Relaxed structures: BaZnTiSe4

Films of BaZnTiSe4 were cut with (100) or (101) faces. Each has the bulk's composition, and bare surfaces. Indices refer to the conventional cell of the ordered crystal (P4/nbm). The in-plane lattice was held at the bulk's, and all atoms relaxed.

The (101) surface of BaZnTiSe4 (P4/nbm), 9.6 Å film, relaxed in HSE06:
28
Lattice="8.295 0 0 0 10.3061 0 0 0 21.1239" pbc="T T F"
Se 0.227 4.378 5.876
Se 5.66 1.258 6.391
Ba 3.208 3.348 6.641
Ti 7.648 2.637 7.147
Se 5.622 7.277 7.16
Se 1.152 1.133 7.567
Zn 5.177 9.67 7.788
Ba 8.286 6.681 8.895
Ti 4.325 7.096 9.146
Se 7.165 3.626 9.246
Se 2.855 5.158 9.233
Se 3.146 9.138 9.192
Zn 0.089 1.569 9.768
Se 6.816 9.922 10.011
Se 5.626 6.834 11.113
Zn 4.058 4.881 11.356
Se 1.293 1.293 11.891
Se 5.277 2.825 11.878
Se 1.001 7.619 11.932
Ti 8.118 9.66 11.978
Ba 4.157 10.075 12.229
Zn 7.265 7.087 13.336
Se 2.995 5.317 13.557
Ti 4.794 3.814 13.977
Se 6.82 9.479 13.964
Ba 0.939 3.102 14.483
Se 6.782 5.192 14.733
Se 3.921 2.072 15.248

The (101) surface of BaZnTiSe4 (P4/nbm), 9.6 Å film, relaxed in PBEsol:
28
Lattice="8.1451 0 0 0 10.1 0 0 0 21.1239" pbc="T T F"
Se 0.259 4.43 6.007
Se 5.555 1.201 6.441
Ba 3.245 3.41 6.72
Ti 7.518 2.619 7.189
Se 5.422 7.047 7.194
Se 1.212 1.161 7.582
Zn 5.029 9.444 7.856
Ba 8.118 6.595 8.861
Ti 4.186 6.92 9.225
Se 6.978 3.589 9.281
Se 3.014 8.971 9.255
Se 2.714 4.989 9.363
Zn 0.08 1.546 9.723
Se 6.676 9.704 9.955
Se 5.542 6.718 11.168
Zn 3.993 4.775 11.401
Se 1.359 1.332 11.761
Se 5.24 2.733 11.843
Se 1.059 7.451 11.869
Ti 8.031 9.502 11.899
Ba 4.1 9.826 12.263
Zn 7.189 6.977 13.268
Se 2.861 5.161 13.541
Ti 4.699 3.703 13.934
Se 6.796 9.374 13.93
Ba 0.828 2.912 14.404
Se 6.663 5.121 14.683
Se 3.814 1.892 15.117

The (101) surface of BaZnTiSe4 (P4/nbm), 9.6 Å film, relaxed in r2SCAN:
28
Lattice="8.2879 0 0 0 10.2803 0 0 0 21.1239" pbc="T T F"
Se 0.226 4.405 5.893
Se 5.657 1.232 6.434
Ba 3.242 3.38 6.634
Ti 7.647 2.64 7.162
Se 5.595 7.247 7.161
Se 1.182 1.154 7.582
Zn 5.165 9.632 7.832
Ba 0.009 6.695 8.864
Ti 4.31 7.054 9.165
Se 3.128 9.106 9.203
Se 7.169 3.636 9.267
Se 2.839 5.108 9.274
Zn 0.084 1.573 9.753
Se 6.807 9.911 9.986
Se 5.625 6.804 11.138
Zn 4.06 4.861 11.371
Se 1.305 1.326 11.85
Se 5.262 2.799 11.857
Se 1.016 7.609 11.92
Ti 8.122 9.661 11.959
Ba 4.135 10.02 12.26
Zn 7.266 7.083 13.292
Se 2.961 5.28 13.541
Ti 4.785 3.794 13.962
Se 6.836 9.467 13.963
Ba 0.901 3.054 14.49
Se 6.774 5.203 14.69
Se 3.918 2.03 15.231
